Relaxed structures from a DFT study of these cases:
- tetrakis(dimethylamido)hafnium adsorbed on a full inhibitor layer of pivalic acid (bound by tBuCOOH → C5H9O2* + ½ H2; 3.4 per nm²) on bare Cu(111)
- the reaction Hf(NMe2)4 → C8H23HfN4* + H* (by C-H scission; Hf(NMe2)4 = tetrakis(dimethylamido)hafnium) at a full inhibitor layer of pivalic acid (bound by tBuCOOH → C5H9O2* + ½ H2; 3.4 per nm²) on bare Cu(111)
- the reaction [C5H9O2]* + Hf(NMe2)4 → NMe2* + [C5H9O2]Hf(NMe2)3* (Hf(NMe2)4 = tetrakis(dimethylamido)hafnium) at a full inhibitor layer of pivalic acid (bound by tBuCOOH → C5H9O2* + ½ H2; 3.4 per nm²) on bare Cu(111)
- the reaction Hf(NMe2)4 → Hf(NMe2)3* + NMe2* (Hf(NMe2)4 = tetrakis(dimethylamido)hafnium) at a full inhibitor layer of pivalic acid (bound by tBuCOOH → C5H9O2* + ½ H2; 3.4 per nm²) on bare Cu(111)
- tetrakis(dimethylamido)hafnium adsorbed on a full inhibitor layer of pivalic acid (bound by tBuCOOH → C5H9O2* + ½ H2; 3.4 per nm²), less one molecule per cell, on bare Cu(111)
- the reaction Hf(NMe2)4 → C8H23HfN4* + H* (by C-H scission; Hf(NMe2)4 = tetrakis(dimethylamido)hafnium) at a full inhibitor layer of pivalic acid (bound by tBuCOOH → C5H9O2* + ½ H2; 3.4 per nm²), less one molecule per cell, on bare Cu(111)
- the reaction [C5H9O2]* + Hf(NMe2)4 → NMe2* + [C5H9O2]Hf(NMe2)3* (Hf(NMe2)4 = tetrakis(dimethylamido)hafnium) at a full inhibitor layer of pivalic acid (bound by tBuCOOH → C5H9O2* + ½ H2; 3.4 per nm²), less one molecule per cell, on bare Cu(111)

They can include metastable forms and reference structures, such as a clean host or a free molecule. Learned potentials proposed many of the starting structures, and made any amorphous part.

A slab (C33Cu108H69HfN4O10), relaxed in r2SCAN+rVV10 with the first 54 atoms held:
225
Lattice="13.0813 0 0 -6.5407 11.3288 0 0 0 32.5" pbc="T T F"
Cu 2.907 0 6
Cu 7.267 0 6
Cu 11.628 0 6
Cu 0.727 1.259 6
Cu 5.087 1.259 6
Cu 9.448 1.259 6
Cu -1.454 2.518 6
Cu 2.907 2.518 6
Cu 7.267 2.518 6
Cu 0.727 3.776 6
Cu 5.087 3.776 6
Cu 9.448 3.776 6
Cu -1.454 5.035 6
Cu 2.907 5.035 6
Cu 7.267 5.035 6
Cu -3.634 6.294 6
Cu 0.727 6.294 6
Cu 5.087 6.294 6
Cu -1.454 7.553 6
Cu 2.907 7.553 6
Cu 7.267 7.553 6
Cu -3.634 8.811 6
Cu 0.727 8.811 6
Cu 5.087 8.811 6
Cu -5.814 10.07 6
Cu -1.453 10.07 6
Cu 2.907 10.07 6
Cu 1.454 0 8.056
Cu 5.814 0 8.056
Cu 10.174 0 8.056
Cu -0.727 1.259 8.056
Cu 3.634 1.259 8.056
Cu 7.994 1.259 8.056
Cu 1.454 2.518 8.056
Cu 5.814 2.518 8.056
Cu 10.174 2.518 8.056
Cu -0.727 3.776 8.056
Cu 3.634 3.776 8.056
Cu 7.994 3.776 8.056
Cu -2.907 5.035 8.056
Cu 1.454 5.035 8.056
Cu 5.814 5.035 8.056
Cu -0.727 6.294 8.056
Cu 3.634 6.294 8.056
Cu 7.994 6.294 8.056
Cu -2.907 7.553 8.056
Cu 1.454 7.553 8.056
Cu 5.814 7.553 8.056
Cu -5.087 8.811 8.056
Cu -0.727 8.811 8.056
Cu 3.634 8.811 8.056
Cu -2.907 10.07 8.056
Cu 1.454 10.07 8.056
Cu 5.814 10.07 8.056
Cu -0.001 0.006 10.101
Cu 2.166 1.254 10.112
Cu 6.536 1.253 10.093
Cu 10.909 1.279 10.119
Cu 4.341 2.52 10.136
Cu 8.693 2.502 10.108
Cu 2.168 3.739 10.129
Cu 6.527 3.746 10.126
Cu 10.897 3.751 10.088
Cu -0.003 5.002 10.086
Cu 4.389 5.016 10.146
Cu 8.711 5.023 10.074
Cu -2.188 6.286 10.069
Cu 2.177 6.268 10.077
Cu 6.522 6.298 10.133
Cu -0.004 7.547 10.1
Cu 4.355 7.524 10.084
Cu 8.688 7.542 10.113
Cu -2.176 8.817 10.113
Cu 2.152 8.797 10.108
Cu 6.538 8.786 10.093
Cu -0.019 10.036 10.13
Cu -4.369 10.056 10.077
Cu 4.35 10.063 10.06
Cu -2.17 11.304 10.108
Cu 2.172 11.316 10.073
Cu -0.008 2.505 10.163
Cu 5.048 8.843 12.04
Cu 5.094 1.212 12.085
Cu 9.447 1.212 12.106
Cu 9.409 3.774 12.085
Cu 2.902 5.033 12.085
Cu 7.294 5.038 12.079
Cu -1.503 5.053 12.061
Cu 0.72 6.269 12.082
Cu 9.443 6.282 12.107
Cu -1.481 7.516 12.1
Cu 2.895 7.526 12.087
Cu -3.626 8.795 12.109
Cu 7.266 10.046 12.085
Cu 2.899 10.056 12.103
Cu -3.633 11.266 12.073
Cu 0.75 11.29 12.075
Cu 5.049 11.304 12.101
Cu 0.681 1.204 12.185
Cu 7.284 2.445 12.197
Cu 2.907 2.478 12.194
Cu 11.57 2.517 12.242
Cu 0.73 3.785 12.173
Cu 5.099 3.758 12.226
Cu 5.08 6.301 12.207
Cu 7.292 7.554 12.243
Cu 0.732 8.745 12.213
Cu -1.455 10.039 12.282
O 0.823 1.15 14.137
O 2.858 2.094 14.116
O -1.582 3.378 14.075
O 0.514 4.168 14.098
O 4.916 6.894 14.097
O 7.184 2.429 14.165
O 5.454 3.854 14.164
O 6.895 7.939 14.162
O 0.655 8.733 14.182
O -1.034 10.202 14.241
C -0.623 4.009 14.623
C 5.756 7.663 14.647
C 1.908 1.493 14.691
C 6.454 3.312 14.71
H 4.412 9.943 14.673
C -0.072 9.582 14.778
H 8.752 4.499 15.025
H 7.478 5.73 15.017
H -2.503 5.841 14.95
H -0.94 6.687 14.98
H 6.096 10.285 15.086
H -3.07 10.782 15.349
H 8.064 0.266 15.41
H -4.777 10.313 15.401
C -1.611 6.036 15.55
C 5.164 9.867 15.468
H 2.412 10.066 15.547
C 7.95 4.95 15.616
H 3.242 7.916 15.686
C -0.902 4.725 15.944
C 5.339 8.405 15.917
C -3.993 10.863 15.925
C 6.935 3.874 16.048
H 1.05 5.673 16.039
C 1.671 10.702 16.025
C 2.136 1.007 16.119
H 4.142 1.825 16.181
H 5.261 5.229 16.212
C 0.348 9.938 16.207
H 5.662 0.386 16.301
H 8.443 2.335 16.328
H 10.329 3.656 16.309
H 4.819 10.472 16.31
H 0.02 0.617 16.437
H 8.395 5.418 16.498
H -1.921 6.568 16.454
C 4.013 7.883 16.456
H 1.236 7.978 16.534
H 7.399 8.622 16.578
C 0.402 5.06 16.665
C 3.243 1.809 16.793
C -1.823 3.883 16.824
C 5.798 4.513 16.832
H 4.093 6.853 16.805
H 2.927 2.844 16.94
C 7.643 2.818 16.888
H 0.956 4.157 16.929
H -3.84 10.395 16.901
C -0.668 10.829 16.897
C 0.861 1.077 16.95
C 6.435 8.319 16.982
C 0.57 8.674 17.036
H 2.051 11.016 17.001
H -1.356 2.934 17.089
H -1.605 10.301 17.066
H 6.944 2.049 17.218
H 0.602 2.112 17.174
H 5.086 3.761 17.175
H -0.377 8.167 17.229
H 3.693 8.505 17.296
H 6.524 7.302 17.368
H 0.182 5.607 17.585
H -2.058 4.42 17.748
H 6.201 5.023 17.711
H 3.482 1.376 17.768
H 8.078 3.288 17.773
H 6.182 8.98 17.815
H 1.018 0.559 17.901
H 10.486 0.966 17.947
H -0.275 11.144 17.868
H 1.009 8.946 18
H 8.966 5.562 18.691
H 11.945 1.234 18.912
C 10.908 0.893 18.963
H -1.853 6.53 19
H 8.254 1.221 19.093
H -0.133 3.538 19.168
H 4.387 11.152 19.23
H 1.171 2.51 19.775
C 8.983 5.3 19.761
N 10.154 1.671 19.919
H 8.36 4.408 19.889
C 8.799 1.176 20.047
C 0.541 3.379 20.02
H 1.198 4.261 20.071
C -1.914 6.229 20.06
N -2.753 5.066 20.241
H 8.495 6.124 20.305
H 8.782 0.126 20.382
H -0.898 6.03 20.41
H -2.297 7.099 20.614
H 8.236 1.763 20.78
Hf 10.859 3.254 21.02
N -0.21 3.188 21.244
H 1.285 2.107 22.276
C 0.644 2.992 22.392
H 1.308 3.854 22.553
N 9.953 3.148 22.829
H 10.558 1.134 22.933
H 9.173 5.079 23.009
H 0.043 2.86 23.294
C 9.989 1.87 23.513
C 9.192 4.136 23.558
H 8.98 1.458 23.666
H 8.153 3.811 23.717
H 10.465 1.949 24.501
H 9.625 4.328 24.55

A slab (C33Cu108H69HfN4O10), relaxed in r2SCAN+rVV10 with the first 54 atoms held:
225
Lattice="13.0813 0 0 -6.5407 11.3288 0 0 0 32.5" pbc="T T F"
Cu 2.907 0 6
Cu 7.267 0 6
Cu 11.628 0 6
Cu 0.727 1.259 6
Cu 5.087 1.259 6
Cu 9.448 1.259 6
Cu -1.454 2.518 6
Cu 2.907 2.518 6
Cu 7.267 2.518 6
Cu 0.727 3.776 6
Cu 5.087 3.776 6
Cu 9.448 3.776 6
Cu -1.454 5.035 6
Cu 2.907 5.035 6
Cu 7.267 5.035 6
Cu -3.634 6.294 6
Cu 0.727 6.294 6
Cu 5.087 6.294 6
Cu -1.454 7.553 6
Cu 2.907 7.553 6
Cu 7.267 7.553 6
Cu -3.634 8.811 6
Cu 0.727 8.811 6
Cu 5.087 8.811 6
Cu -5.814 10.07 6
Cu -1.453 10.07 6
Cu 2.907 10.07 6
Cu 1.454 0 8.056
Cu 5.814 0 8.056
Cu 10.174 0 8.056
Cu -0.727 1.259 8.056
Cu 3.634 1.259 8.056
Cu 7.994 1.259 8.056
Cu 1.454 2.518 8.056
Cu 5.814 2.518 8.056
Cu 10.174 2.518 8.056
Cu -0.727 3.776 8.056
Cu 3.634 3.776 8.056
Cu 7.994 3.776 8.056
Cu -2.907 5.035 8.056
Cu 1.454 5.035 8.056
Cu 5.814 5.035 8.056
Cu -0.727 6.294 8.056
Cu 3.634 6.294 8.056
Cu 7.994 6.294 8.056
Cu -2.907 7.553 8.056
Cu 1.454 7.553 8.056
Cu 5.814 7.553 8.056
Cu -5.087 8.811 8.056
Cu -0.727 8.811 8.056
Cu 3.634 8.811 8.056
Cu -2.907 10.07 8.056
Cu 1.454 10.07 8.056
Cu 5.814 10.07 8.056
Cu 2.163 1.246 10.112
Cu 6.531 1.243 10.089
Cu 10.905 1.27 10.111
Cu -0.006 2.498 10.15
Cu 4.339 2.512 10.134
Cu 8.689 2.489 10.098
Cu 2.168 3.732 10.122
Cu 6.522 3.737 10.122
Cu 10.89 3.748 10.086
Cu -0.014 4.993 10.096
Cu 4.388 5.007 10.144
Cu 8.706 5.016 10.069
Cu -2.187 6.265 10.082
Cu 2.174 6.258 10.073
Cu 6.515 6.293 10.126
Cu -0.007 7.541 10.098
Cu 4.351 7.516 10.085
Cu 8.685 7.534 10.106
Cu -2.181 8.806 10.109
Cu 2.147 8.789 10.105
Cu 6.533 8.78 10.091
Cu -4.374 10.047 10.076
Cu -0.025 10.027 10.126
Cu 4.347 10.055 10.059
Cu -2.177 11.295 10.103
Cu 2.168 11.306 10.072
Cu 6.535 11.327 10.1
Cu 5.04 8.838 12.042
Cu 5.089 1.199 12.081
Cu 9.446 1.204 12.103
Cu 9.382 3.759 12.071
Cu -1.522 5.032 12.106
Cu 2.904 5.025 12.082
Cu 7.278 5.033 12.069
Cu 0.718 6.261 12.075
Cu 9.425 6.276 12.1
Cu -1.486 7.503 12.098
Cu 2.889 7.518 12.085
Cu -3.633 8.784 12.104
Cu 2.895 10.047 12.1
Cu 7.259 10.042 12.086
Cu -3.641 11.256 12.074
Cu 0.746 11.279 12.072
Cu 5.043 11.3 12.102
Cu 0.675 1.2 12.186
Cu 7.274 2.429 12.186
Cu 2.911 2.463 12.192
Cu 11.57 2.505 12.204
Cu 5.098 3.745 12.232
Cu 0.753 3.769 12.166
Cu 5.072 6.293 12.211
Cu 7.279 7.549 12.231
Cu 0.725 8.736 12.215
Cu -1.461 10.024 12.268
O -1.583 3.742 13.915
O 0.798 1.177 14.145
O 2.855 2.073 14.115
O 0.604 4.155 14.122
O 4.92 6.871 14.111
O 6.869 7.972 14.142
O 7.24 2.443 14.155
O 5.497 3.852 14.168
O 0.678 8.799 14.189
O -1.033 10.247 14.222
C -0.568 4.19 14.565
C 5.744 7.666 14.644
C 1.889 1.506 14.696
C 6.51 3.323 14.703
H 4.433 9.968 14.703
C -0.056 9.656 14.766
H 8.762 4.613 14.963
H 7.429 5.778 14.99
H -2.474 6.011 14.955
H -0.919 6.872 14.967
H 6.116 10.278 15.129
H 8.137 0.324 15.342
H -4.812 10.333 15.447
H -3.107 10.804 15.375
C -1.571 6.202 15.538
C 5.178 9.867 15.501
H 2.439 10.105 15.54
C 7.954 5.023 15.576
H 3.229 7.938 15.687
C -0.845 4.89 15.89
C 5.334 8.396 15.922
C 7.005 3.898 16.03
H 1.113 5.825 15.994
C 1.711 10.777 15.988
C -4.026 10.892 15.958
C 2.105 1.039 16.133
H 5.741 0.544 16.204
H 4.116 1.841 16.201
H 8.592 2.432 16.245
H 10.379 3.829 16.245
C 0.368 10.057 16.181
H 5.269 5.167 16.261
H -0.021 0.69 16.433
H 8.399 5.512 16.447
H 4.838 10.462 16.352
H -1.863 6.711 16.46
C 4.003 7.877 16.453
C 0.463 5.204 16.611
H 1.212 8.092 16.587
H 7.399 8.575 16.582
C -1.758 4.015 16.749
C 3.21 1.846 16.803
C 7.791 2.874 16.838
H 4.073 6.838 16.776
C -0.632 10.996 16.828
H 2.903 2.888 16.924
H 1.012 4.291 16.852
C 5.858 4.47 16.854
H -3.864 10.438 16.94
C 0.825 1.129 16.955
H -1.298 3.049 16.957
C 6.431 8.274 16.982
H -1.59 10.505 16.988
H 2.09 11.113 16.957
C 0.554 8.819 17.057
H 7.142 2.068 17.182
H 0.59 2.169 17.182
H 5.196 3.677 17.203
H 6.51 7.247 17.344
H -0.405 8.338 17.258
H 3.693 8.483 17.309
H 0.251 5.734 17.543
H 8.235 3.355 17.713
H -1.964 4.51 17.703
H 6.258 4.986 17.732
H 3.434 1.433 17.79
H 6.189 8.917 17.832
H -0.251 11.322 17.799
H 0.963 0.604 17.905
H 10.285 1.209 17.939
H 0.989 9.116 18.016
H 9.251 5.876 18.495
H 11.796 1.482 18.818
C 10.762 1.146 18.93
H -1.549 6.69 18.965
H -0.085 3.672 19.108
H 10.793 0.079 19.208
H 8.116 1.448 19.239
H 8.478 4.772 19.645
C 9.163 5.623 19.565
H 1.143 2.552 19.712
N 10.063 1.937 19.919
C 0.573 3.459 19.961
H 1.289 4.294 20.024
C -1.71 6.416 20.021
H 8.687 6.484 20.059
C 8.728 1.428 20.153
N -2.635 5.31 20.153
H 8.748 0.383 20.505
H -0.738 6.163 20.452
H -2.081 7.318 20.53
H 8.211 2.023 20.912
Hf 10.875 3.493 20.982
N -0.194 3.31 21.18
H 1.223 2.121 22.205
C 0.64 3.047 22.328
H 1.361 3.86 22.502
N 9.999 3.469 22.805
H 10.562 1.441 22.889
H 9.268 5.416 22.996
H 0.031 2.944 23.228
C 10.04 2.193 23.494
C 9.284 4.477 23.551
H 9.031 1.803 23.695
H 8.243 4.178 23.748
H 10.565 2.263 24.458
H 9.754 4.668 24.528

A slab (C33Cu108H69HfN4O10), relaxed in r2SCAN+rVV10 with the first 54 atoms held:
225
Lattice="13.0813 0 0 -6.5407 11.3288 0 0 0 32.5" pbc="T T F"
Cu 2.907 0 6
Cu 7.267 0 6
Cu 11.628 0 6
Cu 0.727 1.259 6
Cu 5.087 1.259 6
Cu 9.448 1.259 6
Cu -1.454 2.518 6
Cu 2.907 2.518 6
Cu 7.267 2.518 6
Cu 0.727 3.776 6
Cu 5.087 3.776 6
Cu 9.448 3.776 6
Cu -1.454 5.035 6
Cu 2.907 5.035 6
Cu 7.267 5.035 6
Cu -3.634 6.294 6
Cu 0.727 6.294 6
Cu 5.087 6.294 6
Cu -1.454 7.553 6
Cu 2.907 7.553 6
Cu 7.267 7.553 6
Cu -3.634 8.811 6
Cu 0.727 8.811 6
Cu 5.087 8.811 6
Cu -5.814 10.07 6
Cu -1.453 10.07 6
Cu 2.907 10.07 6
Cu 1.454 0 8.056
Cu 5.814 0 8.056
Cu 10.174 0 8.056
Cu -0.727 1.259 8.056
Cu 3.634 1.259 8.056
Cu 7.994 1.259 8.056
Cu 1.454 2.518 8.056
Cu 5.814 2.518 8.056
Cu 10.174 2.518 8.056
Cu -0.727 3.776 8.056
Cu 3.634 3.776 8.056
Cu 7.994 3.776 8.056
Cu -2.907 5.035 8.056
Cu 1.454 5.035 8.056
Cu 5.814 5.035 8.056
Cu -0.727 6.294 8.056
Cu 3.634 6.294 8.056
Cu 7.994 6.294 8.056
Cu -2.907 7.553 8.056
Cu 1.454 7.553 8.056
Cu 5.814 7.553 8.056
Cu -5.087 8.811 8.056
Cu -0.727 8.811 8.056
Cu 3.634 8.811 8.056
Cu -2.907 10.07 8.056
Cu 1.454 10.07 8.056
Cu 5.814 10.07 8.056
Cu 0.007 0.007 10.094
Cu 2.172 1.255 10.116
Cu 6.538 1.273 10.105
Cu 10.893 1.26 10.082
Cu 4.342 2.532 10.137
Cu 8.679 2.513 10.118
Cu 2.157 3.744 10.145
Cu -2.172 3.762 10.118
Cu 6.522 3.755 10.139
Cu -0.002 4.99 10.1
Cu 4.378 5.031 10.149
Cu 8.712 5.021 10.07
Cu -2.187 6.275 10.054
Cu 2.154 6.273 10.088
Cu 6.522 6.298 10.14
Cu 4.346 7.525 10.086
Cu 8.697 7.537 10.109
Cu 0.004 7.55 10.1
Cu -2.173 8.775 10.085
Cu 2.166 8.812 10.122
Cu 6.537 8.782 10.091
Cu 0.005 10.036 10.106
Cu -4.365 10.051 10.064
Cu 4.328 10.056 10.084
Cu -2.174 11.325 10.063
Cu 2.173 11.312 10.086
Cu 0.002 2.492 10.168
Cu 5.052 8.828 12.045
Cu 5.083 1.203 12.09
Cu 9.412 1.257 12.07
Cu 9.427 3.784 12.106
Cu 2.871 5.047 12.094
Cu 7.299 5.04 12.09
Cu -1.493 5.052 12.129
Cu 0.699 6.269 12.13
Cu 9.44 6.27 12.1
Cu -1.479 7.525 12.141
Cu 2.868 7.519 12.075
Cu -3.594 8.79 12.097
Cu -1.454 10.034 12.108
Cu 7.281 10.027 12.067
Cu -3.599 11.247 12.052
Cu 0.689 11.319 12.072
Cu 5.084 11.293 12.058
Cu 0.735 1.17 12.219
Cu 2.907 2.501 12.18
Cu 11.572 2.465 12.15
Cu 0.704 3.751 12.244
Cu 5.08 3.796 12.212
Cu 5.087 6.333 12.23
Cu 7.325 7.551 12.233
Cu 0.718 8.785 12.232
Cu 2.9 10.085 12.176
Cu 7.254 2.491 12.292
H -0.747 6.295 13.097
O 2.982 2.135 14.112
O 11.618 2.371 14.108
O 5.008 7.249 14.069
O 2.56 10.423 14.124
O 1.129 0.873 14.183
O 0.303 3.758 14.221
O 5.263 3.992 14.174
O 7.114 8.001 14.211
O 7.028 2.615 14.316
O 1.133 8.709 14.273
C 2.204 1.319 14.672
C -0.698 3.173 14.712
H -2.106 7.79 14.663
C 5.936 7.886 14.653
C 6.209 3.449 14.803
C 1.737 9.709 14.755
H 4.613 10.253 14.78
H -2.663 10.673 14.78
H 6.36 10.464 14.992
H 6.606 0.383 15.218
H -2.323 5.176 15.206
H 8.251 4.91 15.266
H -0.364 7.694 15.296
H -4.225 10.018 15.263
H 9.896 3.655 15.431
H 6.856 5.965 15.421
H -0.727 10.141 15.406
C -1.427 7.66 15.51
C 5.444 10.117 15.472
C -3.385 10.63 15.601
H -3.839 7.551 15.848
H 3.453 8.213 15.796
H 4.673 1.59 15.852
C -2.456 4.327 15.884
C 7.418 5.179 15.914
C 5.573 8.655 15.923
C -0.045 10.847 15.878
C 2.692 0.709 15.991
H 8.931 0.718 16.015
C -1.152 3.564 16.121
C 1.312 10.187 16.148
C 6.505 3.987 16.213
H 4.574 4.974 16.244
H 0.099 5.33 16.185
H 5.256 10.752 16.341
H 10.954 1.664 16.389
C 3.834 1.54 16.543
C 4.27 8.141 16.512
H -2.9 10.156 16.46
H 0.688 0.191 16.642
H 8.184 2.675 16.622
H 0.983 8.078 16.634
H 7.596 8.987 16.588
H 3.479 2.556 16.705
N -1.892 7.502 16.697
C 2.266 11.225 16.719
C -0.112 4.446 16.794
H 10.23 4.684 16.84
H 4.362 7.095 16.804
C -3.35 7.488 16.822
H -0.487 11.18 16.82
H 0.836 3.922 16.929
C 5.275 4.523 16.947
H 7.808 5.559 16.859
H 3.245 10.795 16.919
C 1.6 0.619 17.047
C 11.58 2.341 16.968
C 6.672 8.571 16.978
C 7.247 2.981 17.081
C 1.136 9.031 17.144
H -0.619 1.799 17.296
H 6.645 2.087 17.256
H -3.656 6.573 17.321
H 6.846 7.543 17.302
H -3.673 8.337 17.425
H 4.027 8.725 17.402
H 4.178 1.131 17.499
H 1.383 1.609 17.453
H 4.766 3.741 17.506
H 2.001 6.177 17.565
H 8.404 0.294 17.655
H 5.592 5.283 17.668
H -0.473 4.745 17.785
H 2.001 8.915 17.793
H 6.375 9.162 17.85
H 0.274 9.272 17.779
H 11.02 2.656 17.853
H -4.6 11.318 17.876
H 7.468 3.436 18.053
C 2.069 6.14 18.652
Hf -0.953 7.29 18.713
H 2.265 5.097 18.939
H 2.942 6.736 18.952
H -3.351 9.279 19.184
N 0.861 6.635 19.273
H -2.464 10.798 19.266
H 8.782 5.559 19.542
N -2.233 6 19.61
H -3.915 7.283 19.609
N -1.287 9.082 19.603
C -2.545 9.795 19.707
H 10.587 3.912 19.768
H -0.104 10.821 19.788
H -0.82 4.462 19.916
C -3.607 6.301 19.969
C -1.853 4.711 20.163
H 0.725 9.314 20.193
C -0.231 9.836 20.259
C 0.942 6.612 20.724
H -2.856 9.918 20.755
H 1.111 5.595 21.104
H 9.336 6.29 21.059
H 1.755 7.252 21.095
H 0.01 6.975 21.179
H -1.956 4.702 21.258
H -0.459 10.005 21.321

A slab (C33Cu108H69HfN4O10), relaxed in r2SCAN+rVV10 with the first 54 atoms held:
225
Lattice="13.0813 0 0 -6.5407 11.3288 0 0 0 32.5" pbc="T T F"
Cu 2.907 0 6
Cu 7.267 0 6
Cu 11.628 0 6
Cu 0.727 1.259 6
Cu 5.087 1.259 6
Cu 9.448 1.259 6
Cu -1.454 2.518 6
Cu 2.907 2.518 6
Cu 7.267 2.518 6
Cu 0.727 3.776 6
Cu 5.087 3.776 6
Cu 9.448 3.776 6
Cu -1.454 5.035 6
Cu 2.907 5.035 6
Cu 7.267 5.035 6
Cu -3.634 6.294 6
Cu 0.727 6.294 6
Cu 5.087 6.294 6
Cu -1.454 7.553 6
Cu 2.907 7.553 6
Cu 7.267 7.553 6
Cu -3.634 8.811 6
Cu 0.727 8.811 6
Cu 5.087 8.811 6
Cu -5.814 10.07 6
Cu -1.453 10.07 6
Cu 2.907 10.07 6
Cu 1.454 0 8.056
Cu 5.814 0 8.056
Cu 10.174 0 8.056
Cu -0.727 1.259 8.056
Cu 3.634 1.259 8.056
Cu 7.994 1.259 8.056
Cu 1.454 2.518 8.056
Cu 5.814 2.518 8.056
Cu 10.174 2.518 8.056
Cu -0.727 3.776 8.056
Cu 3.634 3.776 8.056
Cu 7.994 3.776 8.056
Cu -2.907 5.035 8.056
Cu 1.454 5.035 8.056
Cu 5.814 5.035 8.056
Cu -0.727 6.294 8.056
Cu 3.634 6.294 8.056
Cu 7.994 6.294 8.056
Cu -2.907 7.553 8.056
Cu 1.454 7.553 8.056
Cu 5.814 7.553 8.056
Cu -5.087 8.811 8.056
Cu -0.727 8.811 8.056
Cu 3.634 8.811 8.056
Cu -2.907 10.07 8.056
Cu 1.454 10.07 8.056
Cu 5.814 10.07 8.056
Cu -2.191 6.271 10.046
Cu 0.005 0.003 10.091
Cu 10.893 1.246 10.077
Cu 2.17 1.252 10.126
Cu 6.537 1.277 10.106
Cu 4.326 2.509 10.103
Cu 8.685 2.506 10.107
Cu 6.547 3.768 10.132
Cu 10.907 3.757 10.104
Cu 0 4.984 10.093
Cu 4.365 5.044 10.107
Cu 8.697 5.023 10.089
Cu 2.152 6.267 10.085
Cu 0 7.543 10.093
Cu 4.35 7.527 10.085
Cu 8.691 7.541 10.11
Cu -2.176 8.774 10.084
Cu 2.164 8.804 10.113
Cu 6.529 8.776 10.105
Cu 0 10.035 10.101
Cu 4.331 10.038 10.099
Cu -4.367 10.053 10.066
Cu -2.179 11.316 10.064
Cu 2.17 11.304 10.08
Cu -0.002 2.491 10.161
Cu 2.151 3.737 10.154
Cu 6.539 6.283 10.172
Cu 5.074 1.219 12.089
Cu 9.406 1.246 12.063
Cu 11.57 2.447 12.132
Cu 5.058 3.779 12.078
Cu 9.443 3.768 12.076
Cu 2.89 5.033 12.105
Cu -1.491 5.052 12.105
Cu -3.629 6.287 12.079
Cu 0.704 6.256 12.123
Cu -1.479 7.528 12.134
Cu 2.855 7.507 12.068
Cu -3.595 8.802 12.104
Cu 5.046 8.8 12.091
Cu -1.461 10.042 12.108
Cu 7.283 10.038 12.07
Cu -3.6 11.258 12.071
Cu 0.679 11.32 12.069
Cu 5.083 11.276 12.061
Cu 0.737 1.183 12.205
Cu 2.924 2.508 12.225
Cu 7.292 5.022 12.196
Cu 5.069 6.288 12.207
Cu 0.707 8.774 12.203
Cu 2.885 10.073 12.169
Cu 7.245 2.487 12.285
Cu 0.695 3.748 12.261
Cu 7.337 7.575 12.25
H -0.753 6.296 13.079
O 5.011 7.462 13.948
O 11.505 2.372 14.092
O 2.407 10.473 14.091
O 1.047 0.979 14.17
O 2.91 2.229 14.202
O 0.157 3.798 14.232
O 7.305 4.948 14.164
O 1.041 8.708 14.248
O 7.043 2.725 14.312
O 7.161 7.958 14.312
H 4.466 10.184 14.64
C 2.085 1.432 14.726
C -0.861 3.219 14.696
H -2.333 7.787 14.661
C 5.956 7.957 14.656
C 1.588 9.747 14.715
C 7.007 3.893 14.789
H -2.47 5.258 14.94
H 6.176 10.568 14.913
H -2.856 10.79 14.926
H 6.307 0.329 15.074
H 4.448 3.655 15.307
H 9.658 3.81 15.255
H 4.876 5.365 15.328
H -0.579 7.667 15.258
H -0.916 10.043 15.279
H -4.45 10.142 15.282
C 5.272 10.159 15.37
C -1.638 7.673 15.498
C 10.41 4.477 15.679
H 3.423 8.128 15.73
C -3.631 10.735 15.694
C -0.298 10.804 15.755
H 8.562 0.864 15.949
C 4.939 4.432 15.892
H -4.045 7.678 15.911
C 5.507 8.734 15.899
C -1.412 3.682 16.046
C 2.448 0.817 16.081
H 4.435 1.639 16.072
H -0.108 5.407 16.133
C 1.093 10.247 16.073
C 6.415 4.104 16.189
H 7.101 6.15 16.203
H 4.988 10.815 16.197
H 10.621 1.822 16.329
C 4.223 8.148 16.47
C 8.515 0.021 16.639
H 0.378 0.37 16.562
H 6.301 1.969 16.591
H 10.006 4.938 16.582
H 0.726 8.165 16.601
H 7.477 9.241 16.627
H -3.207 10.236 16.569
C 3.588 1.56 16.744
N -2.073 7.573 16.7
H -0.79 11.124 16.677
C -0.399 4.563 16.761
H 4.392 4.557 16.833
H 4.384 7.126 16.819
H 2.987 10.988 16.813
C 11.222 2.511 16.92
C 7.041 5.303 16.881
C -3.527 7.598 16.87
C 1.267 0.771 17.037
H 3.285 2.57 17.025
H 0.512 4.012 17.001
C 6.557 8.804 17.001
C 6.6 2.886 17.083
C 0.97 9.11 17.092
H 8.047 5.056 17.224
H -1.018 1.964 17.343
H 3.912 8.753 17.325
H 1.048 1.775 17.406
H 7.654 2.785 17.356
H 1.81 6.25 17.438
H -3.849 6.692 17.376
H 6.771 7.825 17.429
H -3.806 8.451 17.487
H 8.103 0.372 17.59
H 1.892 8.957 17.647
H 3.904 1.033 17.65
H 10.608 2.885 17.746
H -0.836 4.915 17.704
H 6.444 5.575 17.758
H 0.189 9.391 17.807
H 6.182 9.45 17.8
H 1.513 0.147 17.903
H 6.018 3.003 18.003
C 1.925 6.216 18.521
Hf -1.085 7.366 18.697
H 2.126 5.172 18.803
H 2.815 6.805 18.781
N 0.749 6.721 19.194
H -3.518 9.258 19.354
H -2.694 10.813 19.42
N -2.308 6.047 19.633
N -1.422 9.142 19.62
H 8.73 5.512 19.659
H -4.05 7.25 19.652
H 10.597 3.953 19.839
C -2.699 9.796 19.834
H -0.297 10.921 19.801
H -0.828 4.567 19.904
C 9.401 6.297 20.034
H 0.612 9.435 20.102
C -1.857 4.782 20.192
C -0.358 9.915 20.242
C 0.902 6.715 20.639
H -2.937 9.875 20.904
H 1.096 5.703 21.021
H 1.729 7.362 20.961
H 9.305 6.319 21.128
H -0.009 7.078 21.135
H -1.915 4.791 21.29
H -0.529 10.037 21.32
